Relaxed structures: Mo0.5W0.5Se2 on PtSeTe

In the stack, the two sheets are strained by up to about 3% to share a cell.

The stack (Mo8Pt13Se45Te13W8), relaxed in r2SCAN+rVV10:
87
Lattice="13.5271 0 0 6.7641 11.7145 0 0 0 23.7405" pbc="T T F"
Se 7.803 0.3 6.957
Se 4.165 1.2 6.957
Se 14.049 2.102 6.958
Se 10.405 3.006 6.958
Se 6.765 3.905 6.959
Se 3.123 4.807 6.958
Se 13.008 5.71 6.957
Se 9.366 6.609 6.958
Se 5.722 7.509 6.958
Se 15.608 8.41 6.956
Se 11.968 9.312 6.956
Se 8.325 10.212 6.957
Se 18.209 11.114 6.957
Pt 9.883 0.902 8.304
Pt 6.243 1.801 8.308
Pt 2.604 2.703 8.304
Pt 12.488 3.607 8.304
Pt 8.846 4.507 8.309
Pt 5.204 5.407 8.309
Pt 15.09 6.309 8.306
Pt 11.447 7.211 8.306
Pt 7.804 8.109 8.307
Pt 17.688 9.011 8.306
Pt 14.048 9.913 8.305
Pt 10.408 10.811 8.304
Pt 6.763 11.713 8.305
Te 2.084 0.594 9.766
Te 11.964 1.507 9.764
Te 8.324 2.406 9.776
Te 4.687 3.3 9.775
Te 14.575 4.207 9.769
Te 10.93 5.113 9.774
Te 7.284 6.008 9.779
Te 17.168 6.909 9.777
Te 13.53 7.812 9.778
Te 9.885 8.708 9.776
Te 6.236 9.609 9.771
Te 16.124 10.515 9.775
Te 12.488 11.409 9.777
Se 8.769 1.142 13.44
Se 5.378 1.15 13.435
Se 3.684 4.077 13.437
Se 7.075 4.076 13.435
Se 10.449 4.065 13.439
Se 13.832 4.074 13.45
Se 5.388 7.006 13.437
Se 8.763 7.002 13.433
Se 12.145 7.003 13.437
Se 15.522 7.001 13.433
Se 7.079 9.933 13.444
Se 10.46 9.94 13.439
Se 13.836 9.93 13.43
Se 17.229 9.93 13.441
Se 12.146 1.14 13.451
Se 2.002 1.155 13.453
Mo 0.306 0.166 15.085
W 3.699 0.176 15.079
Mo 7.067 0.166 15.074
W 10.461 0.17 15.08
W 2.006 3.105 15.082
Mo 5.376 3.097 15.075
W 8.769 3.099 15.076
Mo 12.138 3.093 15.084
Mo 3.685 6.026 15.075
W 7.08 6.03 15.074
Mo 10.448 6.022 15.075
W 13.841 6.032 15.076
W 5.393 8.958 15.077
Mo 8.762 8.952 15.077
W 12.153 8.96 15.073
Mo 15.523 8.952 15.074
Se 2.005 1.149 16.716
Se 5.38 1.146 16.715
Se 8.765 1.147 16.712
Se 12.142 1.144 16.721
Se 3.69 4.074 16.716
Se 7.076 4.077 16.711
Se 10.45 4.073 16.716
Se 13.839 4.078 16.716
Se 5.386 7.004 16.711
Se 8.762 7.002 16.714
Se 12.148 7.006 16.711
Se 15.524 7.003 16.714
Se 7.073 9.928 16.718
Se 10.46 9.934 16.712
Se 13.835 9.93 16.713
Se 17.222 9.932 16.713
